Relaxed surfaces of SnGe7 (P-43m)

Miller indices refer to the conventional cell with roughly a = 5.9 Å. A slab's termination, or an adsorbate's site, needn't be the most stable one. Unless it was free, the lattice is the bulk crystal's, which may come from another functional.

A (100) slab with Ge5Sn7 beyond the crystal's formula (26 Ge and 10 Sn atoms), relaxed in r2SCAN:
36
Lattice="8.1948 0 0 0 8.1948 0 0 0 25.8693" pbc="T T F"
Sn 0.056 0.349 6.644
Sn 4.154 3.748 6.644
Sn 4.138 0.986 7.61
Sn 0.041 3.111 7.61
Ge 6.383 0.042 8.579
Ge 1.899 0.053 8.609
Ge 5.997 4.044 8.609
Ge 2.285 4.056 8.579
Ge 2.085 6.137 9.933
Ge 6.182 6.155 9.933
Ge 6.179 2.031 10.126
Ge 2.082 2.066 10.126
Ge 0.035 6.035 11.355
Ge 4.132 6.257 11.355
Ge 4.13 1.969 11.525
Ge 0.032 2.128 11.525
Ge 8.194 4.132 12.938
Sn 4.17 4.161 12.929
Sn 0.073 8.132 12.929
Ge 4.096 8.16 12.938
Ge 1.998 4.131 14.358
Ge 6.095 8.161 14.358
Ge 6.269 4.116 14.5
Ge 2.171 8.177 14.5
Ge 6.161 1.966 15.805
Ge 2.063 2.132 15.805
Ge 2.059 6.078 15.876
Ge 6.156 6.214 15.876
Ge 0.041 1.891 17.24
Ge 4.139 2.207 17.24
Ge 4.142 5.951 17.315
Ge 0.044 6.341 17.315
Sn 7.26 4.102 18.27
Sn 3.163 8.191 18.27
Sn 0.36 0.052 19.211
Sn 4.457 4.046 19.211

A (100) slab with Ge2Sn2 beyond the crystal's formula (30 Ge and 6 Sn atoms), relaxed in r2SCAN:
36
Lattice="8.1948 0 0 0 8.1948 0 0 0 25.8693" pbc="T T F"
Sn 0.057 0.672 6.751
Sn 4.154 3.426 6.751
Ge 4.142 0.888 7.823
Ge 0.045 3.21 7.823
Ge 1.979 0.071 8.604
Ge 6.302 0.051 8.564
Ge 2.205 4.046 8.564
Ge 6.076 4.026 8.604
Ge 2.071 6.138 9.919
Ge 6.168 6.155 9.919
Ge 6.141 2.028 10.143
Ge 2.044 2.07 10.143
Ge 0.019 6.02 11.342
Ge 4.117 6.272 11.342
Ge 4.094 2.005 11.539
Ge 8.192 2.093 11.539
Ge 8.179 4.115 12.939
Sn 4.161 4.19 12.927
Sn 0.063 8.102 12.927
Ge 4.081 8.177 12.939
Ge 1.998 4.137 14.352
Ge 6.095 8.156 14.352
Ge 6.244 4.119 14.504
Ge 2.147 8.174 14.504
Ge 6.132 1.959 15.798
Ge 2.035 2.138 15.798
Ge 2.02 6.074 15.878
Ge 6.117 6.218 15.878
Ge 0.012 1.981 17.246
Ge 4.11 2.117 17.246
Ge 4.102 6.033 17.326
Ge 0.005 6.259 17.326
Ge 7.296 4.106 18.065
Ge 3.199 8.186 18.065
Sn 0.609 0.052 19.104
Sn 4.706 4.046 19.104

A (100) slab with Ge4Sn2 beyond the crystal's formula (11 Ge and 3 Sn atoms), relaxed in r2SCAN:
14
Lattice="5.7946 0 0 0 5.7946 0 0 0 25.8693" pbc="T T F"
Sn 5.001 4.752 8.189
Ge 1.018 0.776 9.204
Ge 0.219 2.946 9.984
Ge 3.186 5.749 9.983
Ge 4.497 1.516 11.409
Ge 1.793 4.227 11.434
Sn 0.251 0 12.935
Ge 3.191 2.897 12.935
Ge 1.793 1.568 14.436
Ge 4.497 4.278 14.46
Ge 3.186 0.046 15.886
Ge 0.219 2.848 15.886
Ge 1.018 5.018 16.666
Sn 5.001 1.042 17.681

A (100) slab with GeSn3 beyond the crystal's formula (22 Ge and 6 Sn atoms), relaxed in r2SCAN:
28
Lattice="5.7946 0 0 0 11.5893 0 0 0 25.8693" pbc="T T F"
Sn 4.638 0.986 8.186
Ge 4.606 7.023 8.33
Sn 0.682 5.137 9.044
Ge 0.659 10.77 9.2
Ge 2.83 0.002 9.984
Ge 5.645 2.799 9.97
Ge 3.026 5.949 9.985
Ge 5.681 8.592 9.997
Ge 1.468 1.562 11.412
Ge 4.2 4.276 11.413
Ge 1.514 7.367 11.435
Ge 4.18 10.064 11.42
Sn 5.732 0 12.935
Ge 2.869 2.893 12.906
Sn 5.77 5.795 12.935
Ge 2.869 8.696 12.963
Ge 4.18 1.525 14.45
Ge 1.514 4.222 14.435
Ge 4.2 7.313 14.456
Ge 1.468 10.027 14.457
Ge 5.681 2.997 15.872
Ge 3.026 5.64 15.885
Ge 5.645 8.79 15.899
Ge 2.83 11.588 15.885
Ge 0.659 0.82 16.67
Sn 0.682 6.452 16.825
Ge 4.606 4.566 17.539
Sn 4.638 10.603 17.683

A (100) slab with Ge2Sn2 beyond the crystal's formula (30 Ge and 6 Sn atoms), relaxed in r2SCAN:
36
Lattice="8.1948 0 0 0 8.1948 0 0 0 28.8638" pbc="T T F"
Sn 8.06 7.597 8.258
Ge 4.015 7.921 8.535
Sn 4.021 5.306 9.084
Ge 8.094 5.082 9.267
Ge 1.932 8.005 9.982
Ge 1.932 4.034 10.058
Ge 6.052 8.011 10.053
Ge 6.08 4.065 10.17
Ge 1.941 1.895 11.371
Ge 6.052 1.899 11.449
Ge 1.922 6.123 11.609
Ge 6.056 6.138 11.702
Ge 3.961 1.865 12.83
Ge 8.13 2.047 12.841
Ge 8.124 5.953 13.047
Ge 3.956 6.11 13.021
Sn 3.933 3.933 14.432
Ge 8.132 3.943 14.45
Ge 3.943 8.132 14.414
Sn 8.154 8.154 14.432
Ge 6.11 3.956 15.843
Ge 5.953 8.124 15.817
Ge 1.865 3.961 16.034
Ge 2.047 8.13 16.023
Ge 6.138 6.056 17.162
Ge 6.123 1.922 17.255
Ge 1.899 6.052 17.415
Ge 1.895 1.941 17.493
Ge 4.065 6.08 18.694
Ge 4.034 1.932 18.806
Ge 8.011 6.052 18.811
Ge 8.005 1.932 18.882
Ge 5.082 8.094 19.597
Sn 5.306 4.021 19.78
Ge 7.921 4.015 20.329
Sn 7.597 8.06 20.605

A (100) slab with Sn4 beyond the crystal's formula (28 Ge and 8 Sn atoms), relaxed in r2SCAN:
36
Lattice="5.7946 0 0 0 11.5893 0 0 0 25.8693" pbc="T T F"
Sn 2.701 8.524 6.747
Sn 0.409 0.397 6.751
Sn 0.707 6.486 7.506
Ge 2.297 2.15 7.752
Ge 1.414 10.166 8.512
Ge 4.446 1.364 8.571
Ge 4.252 7.282 8.589
Ge 1.454 4.252 8.687
Ge 5.738 8.777 9.981
Ge 2.89 11.517 9.991
Ge 5.657 2.913 10.082
Ge 2.952 5.76 10.063
Ge 1.476 1.489 11.374
Ge 1.484 7.341 11.353
Ge 4.254 4.298 11.548
Ge 4.264 10.08 11.481
Ge 2.8 2.897 12.935
Sn 0.037 5.832 12.932
Ge 2.842 8.692 12.935
Sn 0.037 11.552 12.937
Ge 4.254 1.496 14.322
Ge 4.264 7.304 14.388
Ge 1.476 4.306 14.495
Ge 1.484 10.043 14.516
Ge 2.952 0.035 15.806
Ge 5.657 2.882 15.787
Ge 2.89 5.866 15.879
Ge 5.738 8.607 15.889
Ge 1.454 1.543 17.182
Ge 4.446 4.431 17.298
Ge 4.252 10.102 17.28
Ge 1.414 7.218 17.357
Ge 2.297 3.645 18.118
Sn 0.707 10.898 18.363
Sn 0.409 5.397 19.119
Sn 2.701 8.86 19.122

A (100) slab with Ge2Sn4 beyond the crystal's formula (9 Ge and 5 Sn atoms), relaxed in r2SCAN:
14
Lattice="5.7946 0 0 0 5.7946 0 0 0 22.8747" pbc="T T F"
Sn 4.072 4.176 6.559
Sn 2.025 2.141 7.447
Ge 5.59 3.039 8.495
Ge 2.949 5.712 8.493
Ge 4.262 1.516 9.937
Ge 1.449 4.329 9.909
Sn 5.738 0 11.437
Ge 2.822 2.897 11.437
Ge 4.262 4.279 12.938
Ge 1.449 1.466 12.966
Ge 2.949 0.082 14.381
Ge 5.59 2.756 14.38
Sn 2.025 3.653 15.427
Sn 4.072 1.619 16.315

A (100) slab (28 Ge and 4 Sn atoms), relaxed in RPBE with the first 20 atoms held:
32
Lattice="8.3969 0 0 0 8.3969 0 0 0 24.6225" pbc="T T F"
Ge 5.665 0 5.683
Ge 1.471 4.198 5.663
Ge 3.057 0 6.494
Ge 7.254 4.198 6.461
Ge 6.272 1.996 7.28
Ge 2.07 2.214 7.276
Ge 2.07 6.183 7.276
Ge 6.272 6.401 7.28
Ge 4.198 2.031 8.763
Ge 0 2.167 8.763
Ge 0 6.23 8.763
Ge 4.198 6.366 8.763
Sn 0 0 10.295
Ge 4.198 0 10.295
Ge 0 4.198 10.295
Sn 4.198 4.198 10.295
Ge 2.167 0 11.827
Ge 6.23 0 11.827
Ge 2.031 4.198 11.827
Ge 6.366 4.198 11.827
Ge 6.291 2.095 13.238
Ge 6.291 6.302 13.238
Ge 2.094 2.101 13.318
Ge 2.094 6.296 13.318
Ge 8.36 1.985 14.758
Ge 4.221 2.207 14.762
Ge 4.221 6.189 14.762
Ge 8.36 6.411 14.758
Ge 5.11 0 15.529
Ge 7.469 4.198 15.509
Sn 7.714 0 16.627
Sn 4.873 4.198 16.625

A (100) slab (28 Ge and 4 Sn atoms), relaxed in RPBE with the first 20 atoms held:
32
Lattice="8.3969 0 0 0 8.3969 0 0 0 24.6225" pbc="T T F"
Sn 7.714 0 5.517
Sn 4.879 4.198 5.516
Ge 5.095 0 6.613
Ge 7.494 4.198 6.625
Ge 8.388 1.987 7.376
Ge 4.205 2.208 7.373
Ge 4.205 6.189 7.373
Ge 8.388 6.41 7.376
Ge 2.099 2.099 8.859
Ge 6.298 2.099 8.859
Ge 2.099 6.298 8.859
Ge 6.298 6.298 8.859
Ge 2.167 0 10.295
Ge 6.23 0 10.295
Ge 2.031 4.198 10.295
Ge 6.366 4.198 10.295
Sn 0 0 11.827
Ge 4.198 0 11.827
Ge 0 4.198 11.827
Sn 4.198 4.198 11.827
Ge 4.24 2.052 13.392
Ge 0.057 2.151 13.388
Ge 0.057 6.246 13.388
Ge 4.24 6.345 13.392
Ge 6.322 1.995 14.862
Ge 2.119 2.219 14.879
Ge 2.119 6.177 14.879
Ge 6.322 6.402 14.862
Ge 3.103 0 15.651
Ge 7.299 4.198 15.683
Ge 5.707 0 16.461
Ge 1.508 4.198 16.497

A (100) slab with C added as an adsorbate (1 C, 28 Ge and 4 Sn atoms), relaxed in RPBE with the first 20 atoms held:
33
Lattice="8.3969 0 0 0 8.3969 0 0 0 24.6225" pbc="T T F"
Sn 7.714 0 5.517
Sn 4.879 4.198 5.516
Ge 5.095 0 6.613
Ge 7.494 4.198 6.625
Ge 8.388 1.987 7.376
Ge 4.205 2.208 7.373
Ge 4.205 6.189 7.373
Ge 8.388 6.41 7.376
Ge 2.099 2.099 8.859
Ge 6.298 2.099 8.859
Ge 2.099 6.298 8.859
Ge 6.298 6.298 8.859
Ge 2.167 0 10.295
Ge 6.23 0 10.295
Ge 2.031 4.198 10.295
Ge 6.366 4.198 10.295
Sn 0 0 11.827
Ge 4.198 0 11.827
Ge 0 4.198 11.827
Sn 4.198 4.198 11.827
Ge 4.097 2.001 13.295
Ge 0.154 2.218 13.429
Ge 0.014 6.233 13.404
Ge 4.264 6.351 13.406
Ge 2.11 6.093 14.818
Ge 2.187 2.164 14.937
C 7.307 2.74 14.881
Ge 5.815 1.602 15.009
Ge 6.312 6.403 14.962
Ge 2.962 8.264 15.699
Ge 7.763 4.337 15.797
Ge 1.905 4.215 16.577
Ge 5.374 8.23 16.71

A (100) slab with C added as an adsorbate (1 C, 28 Ge and 4 Sn atoms), relaxed in RPBE with the first 20 atoms held:
33
Lattice="8.3969 0 0 0 8.3969 0 0 0 24.6225" pbc="T T F"
Sn 7.714 0 5.517
Sn 4.879 4.198 5.516
Ge 5.095 0 6.613
Ge 7.494 4.198 6.625
Ge 8.388 1.987 7.376
Ge 4.205 2.208 7.373
Ge 4.205 6.189 7.373
Ge 8.388 6.41 7.376
Ge 2.099 2.099 8.859
Ge 6.298 2.099 8.859
Ge 2.099 6.298 8.859
Ge 6.298 6.298 8.859
Ge 2.167 0 10.295
Ge 6.23 0 10.295
Ge 2.031 4.198 10.295
Ge 6.366 4.198 10.295
Sn 0 0 11.827
Ge 4.198 0 11.827
Ge 0 4.198 11.827
Sn 4.198 4.198 11.827
Ge 8.379 2.142 13.318
Ge 4.571 6.476 13.322
Ge 4.209 2.054 13.409
Ge 0.065 6.113 13.477
Ge 6.328 2.359 14.782
Ge 1.944 2.271 14.885
Ge 2.032 5.733 15.024
C 3.607 6.867 15.145
Ge 7.263 4.69 15.425
Ge 5.687 6.75 15.571
Ge 3.481 0.397 15.68
Ge 5.832 0.706 16.742
Ge 1.167 4.069 16.683

A (100) slab (28 Ge and 4 Sn atoms), relaxed in RPBE with the first 20 atoms held:
32
Lattice="8.3969 0 0 0 8.3969 0 0 0 24.6225" pbc="T T F"
Sn 7.714 0 5.517
Sn 4.879 4.198 5.516
Ge 5.095 0 6.613
Ge 7.494 4.198 6.625
Ge 8.388 1.987 7.376
Ge 4.205 2.208 7.373
Ge 4.205 6.189 7.373
Ge 8.388 6.41 7.376
Ge 2.099 2.099 8.859
Ge 6.298 2.099 8.859
Ge 2.099 6.298 8.859
Ge 6.298 6.298 8.859
Ge 2.167 0 10.295
Ge 6.23 0 10.295
Ge 2.031 4.198 10.295
Ge 6.366 4.198 10.295
Sn 0 0 11.827
Ge 4.198 0 11.827
Ge 0 4.198 11.827
Sn 4.198 4.198 11.827
Ge 4.234 2.048 13.373
Ge 0.07 2.16 13.418
Ge 0.057 6.237 13.361
Ge 4.252 6.356 13.422
Ge 6.374 6.2 14.832
Ge 6.276 1.784 14.866
Ge 2.168 2.024 14.857
Ge 2.074 5.976 14.882
Ge 7.321 3.94 15.646
Ge 3.117 8.138 15.624
Ge 1.507 3.979 16.493
Ge 5.708 8.167 16.453

A (311) slab (35 Ge and 5 Sn atoms), relaxed in RPBE with the first 16 atoms held:
40
Lattice="8.3969 0 0 4.1984 13.9246 0 0 0 23.1731" pbc="T T F"
Ge 2.099 5.696 10.258
Ge 6.298 5.696 10.258
Ge 4.198 12.659 10.258
Sn 8.397 12.659 10.258
Ge 4.198 1.348 10.72
Ge 6.366 8.208 10.662
Ge 10.428 8.208 10.662
Ge 8.397 1.225 10.778
Ge 2.099 1.899 12.049
Ge 6.298 1.899 12.049
Sn 4.198 8.861 12.049
Ge 8.397 8.861 12.049
Ge 2.167 4.41 12.453
Ge 6.23 4.41 12.453
Ge 4.198 11.475 12.511
Ge 8.397 11.352 12.569
Ge 4.238 7.846 7.202
Ge 8.617 8.075 8.131
Sn 7.767 2.697 8.314
Ge 6.238 9.149 8.327
Ge 10.839 9.367 8.424
Ge 10.619 12.04 8.625
Ge 8.412 5.473 8.845
Ge 4.168 5.564 8.795
Ge 5.098 3.183 9.031
Ge 6.22 11.554 9.202
Ge 4.194 4.747 13.912
Ge 6.278 12.183 13.895
Ge 10.483 12.154 13.884
Sn 8.401 4.676 13.977
Ge 8.351 7.476 14.346
Ge 2.265 0.835 14.362
Ge 6.093 0.811 14.367
Ge 4.343 7.375 14.426
Ge 8.36 1.876 14.693
Ge 10.539 8.476 15.019
Ge 7.337 10.379 15.328
Sn 4.191 2.398 15.767
Ge 6.396 8.104 15.903
Ge 9.861 10.711 15.936

A (311) slab (35 Ge and 5 Sn atoms), relaxed in RPBE with the first 26 atoms held:
40
Lattice="8.3969 0 0 4.1984 13.9246 0 0 0 23.1731" pbc="T T F"
Ge 6.396 8.104 6.02
Ge 9.861 10.711 5.987
Sn 4.191 2.398 6.156
Ge 7.337 10.379 6.595
Ge 10.539 8.476 6.904
Ge 8.36 1.876 7.23
Ge 4.343 7.375 7.497
Ge 2.265 0.835 7.561
Ge 6.093 0.811 7.556
Ge 8.351 7.476 7.577
Sn 8.401 4.676 7.946
Ge 4.194 4.747 8.011
Ge 6.278 12.183 8.028
Ge 10.483 12.154 8.039
Ge 8.397 11.352 9.354
Ge 4.198 11.475 9.412
Ge 2.167 4.41 9.47
Ge 6.23 4.41 9.47
Ge 2.099 1.899 9.874
Ge 6.298 1.899 9.874
Sn 4.198 8.861 9.874
Ge 8.397 8.861 9.874
Ge 8.397 1.225 11.145
Ge 4.198 1.348 11.203
Ge 6.366 8.208 11.261
Ge 10.428 8.208 11.261
Ge 2.165 5.722 11.59
Ge 6.455 5.685 11.599
Ge 4.123 12.557 11.727
Sn 8.685 12.564 11.92
Ge 6.311 11.52 12.635
Ge 5.147 3.183 12.85
Ge 4.267 5.564 13.016
Ge 8.522 5.435 13.056
Sn 7.807 2.687 13.617
Ge 6.318 9.135 13.596
Ge 10.927 9.238 13.554
Ge 10.799 11.9 13.588
Ge 8.682 8.014 13.79
Ge 4.366 7.731 14.697

A (311) slab with C added as an adsorbate (1 C, 35 Ge and 5 Sn atoms), relaxed in RPBE with the first 26 atoms held:
41
Lattice="8.3969 0 0 4.1984 13.9246 0 0 0 23.1731" pbc="T T F"
Ge 6.396 8.104 6.02
Ge 9.861 10.711 5.987
Sn 4.191 2.398 6.156
Ge 7.337 10.379 6.595
Ge 10.539 8.476 6.904
Ge 8.36 1.876 7.23
Ge 4.343 7.375 7.497
Ge 2.265 0.835 7.561
Ge 6.093 0.811 7.556
Ge 8.351 7.476 7.577
Sn 8.401 4.676 7.946
Ge 4.194 4.747 8.011
Ge 6.278 12.183 8.028
Ge 10.483 12.154 8.039
Ge 8.397 11.352 9.354
Ge 4.198 11.475 9.412
Ge 2.167 4.41 9.47
Ge 6.23 4.41 9.47
Ge 2.099 1.899 9.874
Ge 6.298 1.899 9.874
Sn 4.198 8.861 9.874
Ge 8.397 8.861 9.874
Ge 8.397 1.225 11.145
Ge 4.198 1.348 11.203
Ge 6.366 8.208 11.261
Ge 10.428 8.208 11.261
Ge 6.306 5.673 11.611
Ge 1.887 5.697 11.679
Ge 4.274 12.623 11.664
Sn 8.776 12.612 11.884
Ge 6.408 11.695 12.706
Ge 5.203 2.892 12.914
Ge 4.039 5.099 12.909
Ge 2.945 9.563 13.15
Ge 8.211 5.274 13.199
Ge 10.969 12.065 13.517
Ge 6.283 9.278 13.573
Sn 7.863 2.502 13.676
C 4.431 8.639 13.923
Ge 5.002 6.867 14.378
Ge 7.502 7.226 14.934

A (311) slab with C added as an adsorbate (1 C, 35 Ge and 5 Sn atoms), relaxed in RPBE with the first 26 atoms held:
41
Lattice="8.3969 0 0 4.1984 13.9246 0 0 0 23.1731" pbc="T T F"
Ge 6.396 8.104 6.02
Ge 9.861 10.711 5.987
Sn 4.191 2.398 6.156
Ge 7.337 10.379 6.595
Ge 10.539 8.476 6.904
Ge 8.36 1.876 7.23
Ge 4.343 7.375 7.497
Ge 2.265 0.835 7.561
Ge 6.093 0.811 7.556
Ge 8.351 7.476 7.577
Sn 8.401 4.676 7.946
Ge 4.194 4.747 8.011
Ge 6.278 12.183 8.028
Ge 10.483 12.154 8.039
Ge 8.397 11.352 9.354
Ge 4.198 11.475 9.412
Ge 2.167 4.41 9.47
Ge 6.23 4.41 9.47
Ge 2.099 1.899 9.874
Ge 6.298 1.899 9.874
Sn 4.198 8.861 9.874
Ge 8.397 8.861 9.874
Ge 8.397 1.225 11.145
Ge 4.198 1.348 11.203
Ge 6.366 8.208 11.261
Ge 10.428 8.208 11.261
Ge 6.381 5.708 11.549
Ge 11.961 12.755 11.466
Ge 2.099 5.685 11.586
Sn 9.132 12.599 11.741
Ge 5.181 3.026 12.848
Ge 4.221 5.344 12.945
Ge 8.41 5.174 12.969
C 4.026 11.553 12.977
Ge 5.888 11.334 13.429
Ge 10.692 10.938 13.5
Sn 7.823 2.492 13.678
Ge 10.564 8.451 13.841
Ge 5.955 8.742 13.801
Ge 8.209 7.522 13.961
Ge 4.21 7.134 14.843

A (311) slab (35 Ge and 5 Sn atoms), relaxed in RPBE with the first 26 atoms held:
40
Lattice="8.3969 0 0 4.1984 13.9246 0 0 0 23.1731" pbc="T T F"
Ge 6.396 8.104 6.02
Ge 9.861 10.711 5.987
Sn 4.191 2.398 6.156
Ge 7.337 10.379 6.595
Ge 10.539 8.476 6.904
Ge 8.36 1.876 7.23
Ge 4.343 7.375 7.497
Ge 2.265 0.835 7.561
Ge 6.093 0.811 7.556
Ge 8.351 7.476 7.577
Sn 8.401 4.676 7.946
Ge 4.194 4.747 8.011
Ge 6.278 12.183 8.028
Ge 10.483 12.154 8.039
Ge 8.397 11.352 9.354
Ge 4.198 11.475 9.412
Ge 2.167 4.41 9.47
Ge 6.23 4.41 9.47
Ge 2.099 1.899 9.874
Ge 6.298 1.899 9.874
Sn 4.198 8.861 9.874
Ge 8.397 8.861 9.874
Ge 8.397 1.225 11.145
Ge 4.198 1.348 11.203
Ge 6.366 8.208 11.261
Ge 10.428 8.208 11.261
Ge 6.255 5.665 11.608
Ge 1.863 5.723 11.662
Ge 4.168 12.626 11.674
Sn 8.794 12.549 11.927
Ge 6.325 11.705 12.624
Ge 5.1 3.132 12.853
Ge 4.024 5.436 12.949
Ge 8.153 5.474 13.234
Ge 3.189 9.352 13.232
Ge 6.047 9.321 13.439
Sn 7.756 2.691 13.551
Ge 10.985 11.905 13.577
Ge 4.35 7.427 14.586
Ge 7.053 7.509 14.976

A (111) slab (21 Ge and 3 Sn atoms), relaxed in RPBE with the first 8 atoms held:
24
Lattice="8.3969 0 0 4.1984 7.2719 0 0 0 22.0208" pbc="T T F"
Ge 8.397 2.502 10.568
Ge 6.366 6.021 10.568
Ge 10.428 6.021 10.568
Ge 4.198 2.424 10.679
Sn 0 0 11.453
Ge 4.198 0 11.453
Ge 2.099 3.636 11.453
Ge 6.298 3.636 11.453
Ge 8.397 4.848 6.68
Ge 1.949 1.125 7.37
Ge 6.447 1.125 7.37
Ge 4.198 5.021 7.37
Sn 4.198 2.424 7.898
Ge 8.397 2.574 7.962
Ge 6.428 5.985 7.962
Ge 10.366 5.985 7.962
Ge 4.198 0.226 14.054
Ge 2.295 3.523 14.054
Ge 6.102 3.523 14.054
Ge 0 0 14.188
Sn 8.397 4.848 14.341
Ge 2.087 1.205 15.046
Ge 6.31 1.205 15.046
Ge 4.198 4.862 15.046

A (111) slab with C added as an adsorbate (1 C, 21 Ge and 3 Sn atoms), relaxed in RPBE with the first 16 atoms held:
25
Lattice="8.3969 0 0 4.1984 7.2719 0 0 0 22.0208" pbc="T T F"
Ge 2.087 1.205 5.725
Ge 6.31 1.205 5.725
Ge 4.198 4.862 5.725
Sn 8.397 4.848 6.43
Ge 0 0 6.582
Ge 4.198 0.226 6.717
Ge 2.295 3.523 6.717
Ge 6.102 3.523 6.717
Sn 0 0 9.318
Ge 4.198 0 9.318
Ge 2.099 3.636 9.318
Ge 6.298 3.636 9.318
Ge 4.198 2.424 10.092
Ge 8.397 2.502 10.203
Ge 6.366 6.021 10.203
Ge 10.428 6.021 10.203
Ge 7.763 2.756 12.703
Ge 6.747 5.803 12.672
Ge 9.894 6.447 12.704
Sn 3.904 2.597 12.814
Ge 1.322 1.295 13.246
Ge 3.741 5.484 13.239
C 5.184 6.706 13.371
Ge 6.041 1.364 13.992
Ge 8.477 4.806 14.11

A (111) slab with C added as an adsorbate (1 C, 21 Ge and 3 Sn atoms), relaxed in RPBE with the first 16 atoms held:
25
Lattice="8.3969 0 0 4.1984 7.2719 0 0 0 22.0208" pbc="T T F"
Ge 2.087 1.205 5.725
Ge 6.31 1.205 5.725
Ge 4.198 4.862 5.725
Sn 8.397 4.848 6.43
Ge 0 0 6.582
Ge 4.198 0.226 6.717
Ge 2.295 3.523 6.717
Ge 6.102 3.523 6.717
Sn 0 0 9.318
Ge 4.198 0 9.318
Ge 2.099 3.636 9.318
Ge 6.298 3.636 9.318
Ge 4.198 2.424 10.092
Ge 8.397 2.502 10.203
Ge 6.366 6.021 10.203
Ge 10.428 6.021 10.203
Ge 6.72 6.251 12.693
Ge 8.465 2.428 12.773
Ge 10.584 5.887 12.791
Sn 3.985 2.625 12.861
C 3.845 4.863 13.293
Ge 6.362 1.192 13.384
Ge 8.463 4.773 13.844
Ge 1.926 1.136 13.979
Ge 5.051 5.392 14.655

A (111) slab (21 Ge and 3 Sn atoms), relaxed in RPBE with the first 16 atoms held:
24
Lattice="8.3969 0 0 4.1984 7.2719 0 0 0 22.0208" pbc="T T F"
Ge 2.087 1.205 5.725
Ge 6.31 1.205 5.725
Ge 4.198 4.862 5.725
Sn 8.397 4.848 6.43
Ge 0 0 6.582
Ge 4.198 0.226 6.717
Ge 2.295 3.523 6.717
Ge 6.102 3.523 6.717
Sn 0 0 9.318
Ge 4.198 0 9.318
Ge 2.099 3.636 9.318
Ge 6.298 3.636 9.318
Ge 4.198 2.424 10.092
Ge 8.397 2.502 10.203
Ge 6.366 6.021 10.203
Ge 10.428 6.021 10.203
Ge 8.223 2.51 12.793
Ge 6.373 6.015 12.787
Ge 10.334 6.166 12.793
Sn 4.351 2.334 12.867
Ge 1.94 1.216 13.083
Ge 4.114 4.981 13.081
Ge 8.414 4.837 13.901
Ge 6.468 1.113 14.049

A (100) slab with N added as an adsorbate (28 Ge, 1 N and 4 Sn atoms), relaxed in RPBE with the first 20 atoms held:
33
Lattice="8.3969 0 0 0 8.3969 0 0 0 24.6225" pbc="T T F"
Sn 7.714 0 5.517
Sn 4.879 4.198 5.516
Ge 5.095 0 6.613
Ge 7.494 4.198 6.625
Ge 8.388 1.987 7.376
Ge 4.205 2.208 7.373
Ge 4.205 6.189 7.373
Ge 8.388 6.41 7.376
Ge 2.099 2.099 8.859
Ge 6.298 2.099 8.859
Ge 2.099 6.298 8.859
Ge 6.298 6.298 8.859
Ge 2.167 0 10.295
Ge 6.23 0 10.295
Ge 2.031 4.198 10.295
Ge 6.366 4.198 10.295
Sn 0 0 11.827
Ge 4.198 0 11.827
Ge 0 4.198 11.827
Sn 4.198 4.198 11.827
Ge 4.127 2.034 13.401
Ge 0.047 2.179 13.365
Ge 0.047 6.218 13.365
Ge 4.127 6.363 13.401
Ge 6.294 2.209 14.771
Ge 6.294 6.188 14.771
Ge 2.066 2.308 14.918
Ge 2.066 6.089 14.918
Ge 1.529 0 15.854
Ge 6.875 0 15.922
Ge 7.324 4.198 15.895
Ge 1.475 4.198 16.627
N 0.019 0 16.824

A (100) slab with N added as an adsorbate (28 Ge, 1 N and 4 Sn atoms), relaxed in RPBE with the first 20 atoms held:
33
Lattice="8.3969 0 0 0 8.3969 0 0 0 24.6225" pbc="T T F"
Sn 7.714 0 5.517
Sn 4.879 4.198 5.516
Ge 5.095 0 6.613
Ge 7.494 4.198 6.625
Ge 8.388 1.987 7.376
Ge 4.205 2.208 7.373
Ge 4.205 6.189 7.373
Ge 8.388 6.41 7.376
Ge 2.099 2.099 8.859
Ge 6.298 2.099 8.859
Ge 2.099 6.298 8.859
Ge 6.298 6.298 8.859
Ge 2.167 0 10.295
Ge 6.23 0 10.295
Ge 2.031 4.198 10.295
Ge 6.366 4.198 10.295
Sn 0 0 11.827
Ge 4.198 0 11.827
Ge 0 4.198 11.827
Sn 4.198 4.198 11.827
Ge 8.349 6.211 13.288
Ge 4.218 2.033 13.431
Ge 0.081 2.158 13.373
Ge 4.406 6.415 13.426
Ge 6.355 1.932 14.813
N 3.159 6.915 14.834
Ge 6.437 6.364 14.924
Ge 2.082 2.225 14.965
Ge 1.648 5.836 15.008
Ge 3.544 0.134 15.733
Ge 7.249 4.095 15.715
Ge 6.098 0.009 16.526
Ge 1.275 4.066 16.744

A (100) slab (28 Ge and 4 Sn atoms), relaxed in RPBE with the first 20 atoms held:
32
Lattice="8.3969 0 0 0 8.3969 0 0 0 24.6225" pbc="T T F"
Sn 7.714 0 5.517
Sn 4.879 4.198 5.516
Ge 5.095 0 6.613
Ge 7.494 4.198 6.625
Ge 8.388 1.987 7.376
Ge 4.205 2.208 7.373
Ge 4.205 6.189 7.373
Ge 8.388 6.41 7.376
Ge 2.099 2.099 8.859
Ge 6.298 2.099 8.859
Ge 2.099 6.298 8.859
Ge 6.298 6.298 8.859
Ge 2.167 0 10.295
Ge 6.23 0 10.295
Ge 2.031 4.198 10.295
Ge 6.366 4.198 10.295
Sn 0 0 11.827
Ge 4.198 0 11.827
Ge 0 4.198 11.827
Sn 4.198 4.198 11.827
Ge 0.024 2.205 13.328
Ge 0.024 6.191 13.328
Ge 4.183 2.016 13.454
Ge 4.183 6.38 13.454
Ge 6.368 1.986 14.842
Ge 6.368 6.411 14.842
Ge 2.044 2.222 14.896
Ge 2.044 6.174 14.896
Ge 1.026 0 15.554
Ge 7.282 4.198 15.676
Ge 6.998 0 16.418
Ge 1.423 4.198 16.532
